Relaxed structures from a DFT study of the reaction O-H* + O-SiCl3* → (O)2SiCl2* + HCl (later ligand exchange; following O-H* + SiCl4 → O-SiCl3* + HCl; the grafted Si is bonded to one O of the surface) on amorphous SiO2 with 4.1 OH per nm²

They can include metastable forms and reference structures, such as a clean host or a free molecule. Learned potentials proposed many of the starting structures, and made any amorphous part.

A slab (Cl3H11O60Si30), relaxed in r2SCAN+rVV10 with the first 34 atoms held:
104
Lattice="12.0481 0 0 -0.1842 12.0409 0 0 0 25" pbc="T T F"
H 6.495 8.504 6
H 1.397 2.37 6.221
H 5.891 4.253 6.189
H 11.44 11.547 6.235
O 0.269 11.591 6.618
O 0.771 2.226 6.933
O 8.161 3.645 7.092
H 10.633 4.226 7.212
Si 6.606 3.958 7.436
Si 6.571 8.685 7.449
Si 0.771 0.764 7.654
O 7.192 10.182 7.744
H 2.94 4.14 7.884
Si 9.444 3.98 8.027
O 5.941 2.668 8.148
O 7.549 7.546 8.092
O 5.076 8.57 8.086
O 2.237 0.405 8.21
O 6.488 5.182 8.481
O 9.145 0.083 8.704
O 11.695 0.874 8.784
O 9.067 5.368 8.81
O 3.884 10.753 8.875
O 9.703 2.679 8.951
Si 7.654 6.183 8.968
Si 7.948 10.878 9.001
Si 3.326 0.06 9.347
Si 10.2 1.178 9.301
Si 4.285 9.267 9.312
O 8.806 9.659 9.647
O 2.968 8.441 9.835
O 6.863 11.426 10.101
O 5.329 9.28 10.562
O 2.308 11.819 10.685
Si 3.007 4.291 9.331
O 2.992 5.887 9.473
O 4.472 1.166 9.662
Si 5.365 2.519 9.669
O 4.38 3.749 9.986
O 1.802 3.576 10.15
O 7.332 6.41 10.544
Si 2.843 7.024 10.578
O 6.53 2.645 10.808
O 10.358 1.088 10.901
Si 9.197 9.472 11.214
O 1.401 6.807 11.293
O 10.697 9.97 11.469
O 11.737 3.261 11.573
O 4.127 7.034 11.583
Si 1.304 3.304 11.671
O 8.999 7.962 11.729
Si 7.113 11.498 11.705
O 9.063 3.185 11.765
Si 10.459 2.346 11.925
Si 4.956 8.406 11.911
O 7.973 0.875 12.002
Si 7.625 2.446 11.992
Si 7.651 7.086 11.971
Si 2.01 0.283 12.139
O 8.186 10.37 12.099
O 1.963 1.915 12.226
O 0.33 11.787 12.339
O 6.403 8.004 12.479
O 1.7 4.576 12.628
Si 1.173 6.115 12.748
O 5.873 11.363 12.739
Si 11.46 10.546 12.768
O 3.976 9.268 12.857
O 7.913 6.079 13.21
O 11.699 6.136 13.337
O 0.298 9.3 13.292
O 2.749 11.62 13.272
O 10.709 1.795 13.417
O 7.179 2.765 13.516
O 1.959 7.14 13.747
O 10.405 11.16 13.849
Si 3.366 10.281 13.963
Si 1.179 8.45 14.358
Si 5.932 11.348 14.392
Si 10.318 0.615 14.454
O 8.735 0.809 14.729
Si 7.457 1.835 14.846
Si 8.14 6.568 14.754
Si 11.221 6.57 14.845
H 8.027 10.693 14.76
O 9.694 7.024 14.851
O 2.292 9.484 14.89
O 7.131 10.366 14.903
O 4.563 10.717 14.938
O 6.217 0.802 14.966
H 7.16 8.651 15.068
O 7.155 7.702 15.295
O 0.107 7.796 15.391
O 11.206 0.67 15.794
Cl 1.518 3.255 15.801
O 7.858 5.32 15.776
O 11.393 5.29 15.826
H 7.761 3.696 15.985
O 7.613 2.742 16.146
H 11.115 1.409 16.404
H 7.323 5.609 16.523
Si 0.237 4.427 16.834
Cl 11.015 3.248 17.904
Cl 1.263 5.622 18.096

A slab (Cl3H11O60Si30), relaxed in r2SCAN+rVV10 with the first 34 atoms held:
104
Lattice="12.0481 0 0 -0.1842 12.0409 0 0 0 25" pbc="T T F"
H 6.495 8.504 6
H 1.397 2.37 6.221
H 5.891 4.253 6.189
H 11.44 11.547 6.235
O 0.269 11.591 6.618
O 0.771 2.226 6.933
O 8.161 3.645 7.092
H 10.633 4.226 7.212
Si 6.606 3.958 7.436
Si 6.571 8.685 7.449
Si 0.771 0.764 7.654
O 7.192 10.182 7.744
H 2.94 4.14 7.884
Si 9.444 3.98 8.027
O 5.941 2.668 8.148
O 7.549 7.546 8.092
O 5.076 8.57 8.086
O 2.237 0.405 8.21
O 6.488 5.182 8.481
O 9.145 0.083 8.704
O 11.695 0.874 8.784
O 9.067 5.368 8.81
O 3.884 10.753 8.875
O 9.703 2.679 8.951
Si 7.654 6.183 8.968
Si 7.948 10.878 9.001
Si 3.326 0.06 9.347
Si 10.2 1.178 9.301
Si 4.285 9.267 9.312
O 8.806 9.659 9.647
O 2.968 8.441 9.835
O 6.863 11.426 10.101
O 5.329 9.28 10.562
O 2.308 11.819 10.685
Si 3.019 4.287 9.325
O 3.014 5.884 9.458
O 4.471 1.164 9.661
Si 5.365 2.515 9.665
O 4.388 3.749 9.989
O 1.815 3.556 10.129
O 7.328 6.411 10.54
Si 2.852 7.018 10.563
O 6.534 2.631 10.794
O 10.361 1.099 10.901
Si 9.178 9.492 11.221
O 1.401 6.783 11.254
O 10.654 10.033 11.509
O 11.756 3.271 11.554
O 4.128 7.031 11.577
O 9.061 3.203 11.713
Si 1.325 3.289 11.653
O 9.016 7.968 11.688
Si 7.092 11.508 11.713
Si 10.461 2.378 11.899
Si 4.971 8.392 11.916
O 7.974 0.877 12.021
Si 7.637 2.453 11.968
Si 7.689 7.082 11.96
Si 1.992 0.266 12.137
O 8.132 10.351 12.106
O 1.965 1.9 12.22
O 0.307 11.795 12.355
O 6.409 7.949 12.505
O 1.763 4.557 12.597
Si 1.181 6.082 12.702
O 5.839 11.406 12.741
Si 11.408 10.587 12.822
O 4.01 9.247 12.89
O 8.056 6.058 13.156
O 11.715 6.024 13.292
O 2.711 11.571 13.26
O 10.671 1.866 13.407
O 0.194 9.316 13.368
O 7.194 2.818 13.484
O 1.918 7.14 13.707
O 10.378 11.248 13.902
Si 3.331 10.248 13.971
Si 1.095 8.406 14.362
Si 5.875 11.414 14.397
Si 10.303 0.713 14.475
Cl 4.668 4.941 14.49
Si 8.398 6.534 14.68
O 8.725 0.912 14.802
Si 7.429 1.918 14.834
H 7.67 8.747 14.805
O 6.187 0.883 14.947
Si 11.437 6.202 14.909
O 8.413 8.123 14.853
O 2.246 9.431 14.875
O 7.071 10.456 14.944
O 4.502 10.777 14.94
H 7.946 10.861 14.957
O 9.857 6.03 15.139
O 0.039 7.653 15.359
O 7.305 5.769 15.647
O 11.228 0.843 15.791
O 0.075 5.004 15.762
Si 5.718 5.877 15.946
H 7.626 3.832 15.985
Cl 5.153 7.82 16.017
O 7.538 2.881 16.112
H 0.972 5.131 16.076
H 11.267 1.69 16.24
Cl 5.345 5.001 17.724

A slab (Cl3H11O60Si30), relaxed in r2SCAN+rVV10 with the first 34 atoms held:
104
Lattice="12.0481 0 0 -0.1842 12.0409 0 0 0 25" pbc="T T F"
H 6.495 8.504 6
H 1.397 2.37 6.221
H 5.891 4.253 6.189
H 11.44 11.547 6.235
O 0.269 11.591 6.618
O 0.771 2.226 6.933
O 8.161 3.645 7.092
H 10.633 4.226 7.212
Si 6.606 3.958 7.436
Si 6.571 8.685 7.449
Si 0.771 0.764 7.654
O 7.192 10.182 7.744
H 2.94 4.14 7.884
Si 9.444 3.98 8.027
O 5.941 2.668 8.148
O 7.549 7.546 8.092
O 5.076 8.57 8.086
O 2.237 0.405 8.21
O 6.488 5.182 8.481
O 9.145 0.083 8.704
O 11.695 0.874 8.784
O 9.067 5.368 8.81
O 3.884 10.753 8.875
O 9.703 2.679 8.951
Si 7.654 6.183 8.968
Si 7.948 10.878 9.001
Si 3.326 0.06 9.347
Si 10.2 1.178 9.301
Si 4.285 9.267 9.312
O 8.806 9.659 9.647
O 2.968 8.441 9.835
O 6.863 11.426 10.101
O 5.329 9.28 10.562
O 2.308 11.819 10.685
Si 3.012 4.292 9.331
O 3.004 5.888 9.462
O 4.473 1.163 9.661
Si 5.365 2.515 9.669
O 4.384 3.747 9.988
O 1.806 3.584 10.155
O 7.317 6.433 10.53
Si 2.851 7.02 10.572
O 6.527 2.616 10.817
O 10.335 1.087 10.904
Si 9.203 9.466 11.21
O 1.408 6.798 11.28
O 10.689 9.997 11.471
O 11.731 3.256 11.556
O 4.14 7.023 11.571
Si 1.299 3.308 11.672
O 9.004 7.958 11.721
Si 7.105 11.477 11.702
O 9.041 3.166 11.785
Si 10.452 2.347 11.927
Si 4.963 8.396 11.91
Si 7.607 2.431 12.015
Si 7.658 7.076 11.968
Si 2.011 0.285 12.142
O 7.939 0.852 12.077
O 8.186 10.358 12.101
O 1.964 1.919 12.224
O 0.327 11.805 12.362
O 6.41 7.994 12.497
O 1.685 4.579 12.634
Si 1.166 6.125 12.741
O 5.857 11.277 12.711
O 3.958 9.245 12.845
Si 11.426 10.583 12.784
O 7.942 6.009 13.132
O 11.692 6.155 13.317
O 0.252 9.334 13.318
O 2.763 11.617 13.267
O 10.717 1.81 13.417
O 7.131 2.761 13.536
O 1.941 7.168 13.73
O 10.336 11.211 13.833
Si 3.358 10.264 13.952
Si 1.153 8.468 14.354
H 7.988 10.272 14.379
Si 5.955 11.213 14.357
Si 10.318 0.663 14.485
Si 8.241 6.298 14.724
Si 7.375 1.814 14.845
Si 11.205 6.594 14.824
O 9.684 7.068 14.781
O 7.142 10.215 14.839
O 6.242 0.674 14.922
O 8.783 1.012 14.885
O 2.272 9.496 14.883
O 4.569 10.651 14.935
H 7.003 8.144 15.176
O 7.097 7.209 15.399
O 0.093 7.811 15.39
O 8.475 4.934 15.519
O 11.279 0.656 15.774
O 11.413 5.323 15.804
Cl 1.518 3.276 15.899
H 7.788 4.339 15.855
O 7.175 2.759 16.156
H 11.24 1.388 16.398
H 6.583 2.437 16.839
Si 0.166 4.442 16.857
Cl 10.879 3.237 17.82
Cl 1.109 5.595 18.219

A slab (Cl3H11O60Si30), relaxed in r2SCAN+rVV10 with the first 34 atoms held:
104
Lattice="12.0481 0 0 -0.1842 12.0409 0 0 0 25" pbc="T T F"
H 6.495 8.504 6
H 1.397 2.37 6.221
H 5.891 4.253 6.189
H 11.44 11.547 6.236
O 0.269 11.59 6.618
O 0.771 2.226 6.933
O 8.161 3.645 7.092
H 10.634 4.226 7.212
Si 6.606 3.958 7.436
Si 6.571 8.685 7.449
Si 0.771 0.764 7.654
O 7.192 10.182 7.744
H 2.94 4.14 7.884
Si 9.444 3.98 8.027
O 5.941 2.668 8.148
O 7.549 7.546 8.092
O 5.076 8.57 8.086
O 2.237 0.405 8.21
O 6.488 5.182 8.481
O 9.145 0.083 8.704
O 11.695 0.874 8.784
O 9.067 5.368 8.81
O 3.884 10.753 8.875
O 9.703 2.679 8.951
Si 7.654 6.183 8.968
Si 7.948 10.878 9
Si 3.326 0.06 9.346
Si 10.2 1.178 9.301
Si 4.285 9.267 9.312
O 8.806 9.659 9.647
O 2.968 8.441 9.835
O 6.863 11.426 10.101
O 5.329 9.28 10.562
O 2.308 11.819 10.685
Si 3.008 4.29 9.332
O 2.988 5.885 9.474
O 4.471 1.165 9.661
Si 5.367 2.516 9.672
O 4.382 3.748 9.987
O 1.802 3.576 10.153
O 7.321 6.419 10.536
Si 2.845 7.024 10.579
O 6.53 2.626 10.814
O 10.35 1.089 10.902
Si 9.205 9.469 11.21
O 1.405 6.808 11.3
O 10.701 9.975 11.473
O 11.731 3.265 11.57
O 4.134 7.028 11.577
Si 1.299 3.305 11.672
O 9.002 7.958 11.716
Si 7.113 11.486 11.704
O 9.049 3.172 11.785
Si 10.454 2.345 11.929
Si 4.958 8.403 11.91
O 7.96 0.86 12.042
Si 7.611 2.434 12.015
Si 7.652 7.087 11.963
Si 2.017 0.282 12.144
O 8.194 10.364 12.097
O 1.957 1.915 12.227
O 0.341 11.781 12.367
O 6.406 8.002 12.488
O 1.697 4.577 12.631
O 5.872 11.305 12.725
Si 1.184 6.121 12.758
O 3.96 9.257 12.845
Si 11.44 10.559 12.785
O 7.932 6.056 13.172
O 0.259 9.304 13.327
O 2.776 11.629 13.269
O 10.723 1.798 13.417
O 11.716 6.135 13.369
O 7.142 2.761 13.529
O 1.965 7.161 13.746
O 10.358 11.185 13.837
Si 3.38 10.282 13.956
Si 1.187 8.468 14.364
Si 5.966 11.27 14.376
Si 10.311 0.641 14.474
H 8.041 10.431 14.531
Si 8.222 6.482 14.724
O 8.763 0.935 14.824
Si 11.204 6.647 14.836
O 9.7 7.181 14.759
O 6.239 0.724 14.94
Si 7.399 1.844 14.875
O 2.292 9.509 14.885
O 7.15 10.26 14.86
O 4.588 10.667 14.936
H 7.047 8.386 15.129
O 7.114 7.445 15.356
O 0.14 7.805 15.42
O 8.3 5.129 15.629
O 11.257 0.652 15.777
Cl 1.386 3.387 15.803
O 11.216 5.385 15.877
H 7.496 3.696 16.062
H 9.148 4.987 16.066
O 7.329 2.744 16.19
H 11.163 1.358 16.422
Si 0.074 4.491 16.862
Cl 10.804 3.264 17.824
Cl 1.039 5.635 18.205

A slab (Cl2H10O60Si30), relaxed in r2SCAN+rVV10 with the first 34 atoms held:
102
Lattice="12.0481 0 0 -0.1842 12.0409 0 0 0 25" pbc="T T F"
H 6.495 8.504 6
H 1.397 2.37 6.221
H 5.891 4.253 6.189
H 11.44 11.547 6.236
O 0.269 11.59 6.618
O 0.771 2.226 6.933
O 8.161 3.645 7.092
H 10.634 4.226 7.212
Si 6.606 3.958 7.436
Si 6.571 8.685 7.449
Si 0.771 0.764 7.654
O 7.192 10.182 7.744
H 2.94 4.14 7.884
Si 9.444 3.98 8.027
O 5.941 2.668 8.148
O 7.549 7.546 8.092
O 5.076 8.57 8.086
O 2.237 0.405 8.21
O 6.488 5.182 8.481
O 9.145 0.083 8.704
O 11.695 0.874 8.784
O 9.067 5.368 8.81
O 3.884 10.753 8.875
O 9.703 2.679 8.951
Si 7.654 6.183 8.968
Si 7.948 10.878 9
Si 3.326 0.06 9.346
Si 10.2 1.178 9.301
Si 4.285 9.267 9.312
O 8.806 9.659 9.647
O 2.968 8.441 9.835
O 6.863 11.426 10.101
O 5.329 9.28 10.562
O 2.308 11.819 10.685
Si 3.012 4.298 9.332
O 3 5.894 9.465
O 4.47 1.166 9.66
Si 5.364 2.517 9.67
O 4.384 3.751 9.986
O 1.806 3.598 10.161
O 7.318 6.413 10.536
Si 2.845 7.023 10.58
O 6.522 2.619 10.819
O 10.339 1.092 10.903
Si 9.206 9.468 11.21
O 1.408 6.792 11.3
O 11.729 3.273 11.55
O 10.694 9.989 11.487
O 4.135 7.028 11.577
Si 1.297 3.317 11.676
O 8.998 7.955 11.707
Si 7.112 11.484 11.701
O 9.038 3.179 11.762
Si 10.449 2.363 11.913
Si 4.96 8.402 11.911
Si 7.607 2.441 12.016
Si 7.654 7.079 11.962
Si 2.014 0.289 12.142
O 7.942 0.861 12.074
O 8.194 10.364 12.098
O 1.955 1.922 12.218
O 0.333 11.8 12.371
O 6.408 7.995 12.49
O 1.685 4.577 12.655
O 5.864 11.275 12.705
Si 1.182 6.128 12.772
O 3.961 9.256 12.845
Si 11.427 10.585 12.799
O 7.941 6.04 13.166
O 0.25 9.337 13.343
O 2.778 11.633 13.263
O 10.706 1.833 13.405
O 11.721 6.144 13.39
O 7.156 2.79 13.535
O 1.965 7.19 13.734
O 10.336 11.226 13.841
Si 3.38 10.286 13.952
Si 1.183 8.487 14.368
H 8.03 10.341 14.422
Si 5.975 11.238 14.351
Si 10.321 0.687 14.479
Si 8.269 6.492 14.701
O 9.698 7.301 14.66
Si 11.184 6.694 14.838
O 7.165 10.239 14.839
O 6.263 0.698 14.894
O 8.791 1.026 14.896
Si 7.383 1.859 14.861
O 2.293 9.525 14.888
O 4.595 10.663 14.931
H 7.045 8.327 15.187
O 7.126 7.38 15.381
O 0.144 7.829 15.425
O 8.538 5.171 15.622
O 11.328 0.705 15.737
O 11.11 5.47 15.913
O 7.16 2.815 16.135
H 11.351 1.5 16.277
Si 9.748 5.049 16.687
H 7.023 2.385 16.981
Cl 10.003 3.174 17.421
Cl 9.416 6.273 18.265

A slab (Cl2H10O60Si30), relaxed in r2SCAN+rVV10 with the first 34 atoms held:
102
Lattice="12.0481 0 0 -0.1842 12.0409 0 0 0 25" pbc="T T F"
H 6.495 8.504 6
H 1.397 2.37 6.221
H 5.891 4.253 6.189
H 11.44 11.547 6.236
O 0.269 11.59 6.618
O 0.771 2.226 6.933
O 8.161 3.645 7.092
H 10.634 4.226 7.212
Si 6.606 3.958 7.436
Si 6.571 8.685 7.449
Si 0.771 0.764 7.654
O 7.192 10.182 7.744
H 2.94 4.14 7.884
Si 9.444 3.98 8.027
O 5.941 2.668 8.148
O 7.549 7.546 8.092
O 5.076 8.57 8.086
O 2.237 0.405 8.21
O 6.488 5.182 8.481
O 9.145 0.083 8.704
O 11.695 0.874 8.784
O 9.067 5.368 8.81
O 3.884 10.753 8.875
O 9.703 2.679 8.951
Si 7.654 6.183 8.968
Si 7.948 10.878 9
Si 3.326 0.06 9.346
Si 10.2 1.178 9.301
Si 4.285 9.267 9.312
O 8.806 9.659 9.647
O 2.968 8.441 9.835
O 6.863 11.426 10.101
O 5.329 9.28 10.562
O 2.308 11.819 10.685
Si 3.016 4.3 9.331
O 3.014 5.896 9.462
O 4.47 1.165 9.658
Si 5.363 2.514 9.666
O 4.386 3.749 9.987
O 1.808 3.607 10.161
O 7.325 6.405 10.542
Si 2.848 7.023 10.577
O 6.534 2.614 10.795
O 10.35 1.096 10.902
Si 9.199 9.47 11.214
O 1.406 6.789 11.287
O 11.731 3.284 11.544
O 10.684 9.997 11.498
O 4.131 7.032 11.582
O 9.044 3.186 11.749
Si 1.299 3.323 11.675
O 8.999 7.955 11.712
Si 7.111 11.489 11.703
Si 10.454 2.37 11.908
Si 4.959 8.405 11.913
Si 7.616 2.438 11.992
Si 7.654 7.077 11.967
Si 2.012 0.293 12.14
O 7.963 0.862 12.054
O 8.179 10.357 12.099
O 1.955 1.927 12.213
O 0.33 11.807 12.371
O 6.405 7.989 12.491
O 1.684 4.584 12.656
O 5.867 11.308 12.717
Si 1.181 6.135 12.762
O 3.97 9.266 12.848
Si 11.416 10.601 12.808
O 7.94 6.053 13.193
O 2.775 11.638 13.261
O 10.711 1.851 13.404
O 11.716 6.157 13.375
O 0.235 9.352 13.36
O 7.135 2.794 13.494
O 1.96 7.203 13.719
O 10.328 11.251 13.848
Si 3.384 10.297 13.953
Si 1.183 8.498 14.365
Si 5.971 11.277 14.367
Si 10.305 0.715 14.481
H 8.045 10.42 14.511
Si 8.264 6.531 14.719
O 9.703 7.306 14.679
Si 11.193 6.698 14.827
O 6.25 0.735 14.911
O 8.772 1.057 14.876
Si 7.364 1.895 14.852
O 2.297 9.529 14.884
O 7.156 10.271 14.857
O 4.593 10.683 14.933
H 7.041 8.374 15.192
O 7.127 7.427 15.392
O 0.152 7.824 15.424
O 8.506 5.215 15.69
O 11.295 0.736 15.753
O 11.106 5.458 15.884
H 7.363 3.765 16.022
O 7.133 2.834 16.127
H 11.288 1.513 16.318
Si 9.771 5.104 16.727
Cl 9.949 3.244 17.488
Cl 9.508 6.405 18.248

A slab (Cl2H10O60Si30), relaxed in r2SCAN+rVV10 with the first 34 atoms held:
102
Lattice="12.0481 0 0 -0.1842 12.0409 0 0 0 25" pbc="T T F"
H 6.495 8.504 6
H 1.397 2.37 6.221
H 5.891 4.253 6.189
H 11.44 11.547 6.236
O 0.269 11.59 6.618
O 0.771 2.226 6.933
O 8.161 3.645 7.092
H 10.634 4.226 7.212
Si 6.606 3.958 7.436
Si 6.571 8.685 7.449
Si 0.771 0.764 7.654
O 7.192 10.182 7.744
H 2.94 4.14 7.884
Si 9.444 3.98 8.027
O 5.941 2.668 8.148
O 7.549 7.546 8.092
O 5.076 8.57 8.086
O 2.237 0.405 8.21
O 6.488 5.182 8.481
O 9.145 0.083 8.704
O 11.695 0.874 8.784
O 9.067 5.368 8.81
O 3.884 10.753 8.875
O 9.703 2.679 8.951
Si 7.654 6.183 8.968
Si 7.948 10.878 9
Si 3.326 0.06 9.346
Si 10.2 1.178 9.301
Si 4.285 9.267 9.312
O 8.806 9.659 9.647
O 2.968 8.441 9.835
O 6.863 11.426 10.101
O 5.329 9.28 10.562
O 2.308 11.819 10.685
Si 3.017 4.3 9.331
O 3.014 5.896 9.462
O 4.47 1.165 9.658
Si 5.363 2.514 9.666
O 4.386 3.749 9.987
O 1.809 3.607 10.161
O 7.325 6.405 10.542
Si 2.848 7.023 10.577
O 6.535 2.613 10.794
O 10.351 1.097 10.902
Si 9.199 9.47 11.214
O 1.405 6.789 11.287
O 11.732 3.285 11.544
O 10.683 9.998 11.498
O 4.131 7.033 11.583
Si 1.299 3.323 11.675
O 8.999 7.954 11.713
Si 7.111 11.49 11.703
O 9.045 3.186 11.751
Si 10.455 2.371 11.908
Si 4.959 8.405 11.913
Si 7.616 2.437 11.991
Si 7.655 7.077 11.967
Si 2.012 0.293 12.14
O 7.965 0.861 12.053
O 8.178 10.356 12.1
O 1.955 1.927 12.213
O 0.33 11.807 12.371
O 6.406 7.988 12.491
O 1.685 4.584 12.656
O 5.867 11.312 12.717
Si 1.181 6.135 12.762
O 3.972 9.267 12.849
Si 11.415 10.602 12.807
O 7.941 6.052 13.193
O 2.775 11.639 13.261
O 10.712 1.851 13.404
O 11.716 6.156 13.376
O 0.234 9.352 13.36
O 7.133 2.793 13.492
O 1.959 7.204 13.719
O 10.327 11.251 13.846
Si 3.384 10.298 13.953
Si 1.183 8.498 14.365
Si 5.971 11.278 14.368
Si 10.305 0.715 14.481
H 8.04 10.409 14.489
Si 8.264 6.53 14.72
O 9.703 7.306 14.68
Si 11.193 6.698 14.828
O 6.251 0.735 14.915
O 8.773 1.061 14.875
Si 7.363 1.896 14.853
O 2.297 9.53 14.884
O 7.157 10.271 14.853
O 4.593 10.684 14.934
H 7.038 8.37 15.193
O 7.126 7.424 15.393
O 0.152 7.825 15.425
O 8.506 5.213 15.69
O 11.295 0.734 15.753
O 11.107 5.459 15.886
H 7.369 3.768 16.019
O 7.132 2.838 16.125
H 11.291 1.511 16.318
Si 9.772 5.103 16.727
Cl 9.95 3.242 17.488
Cl 9.505 6.402 18.249
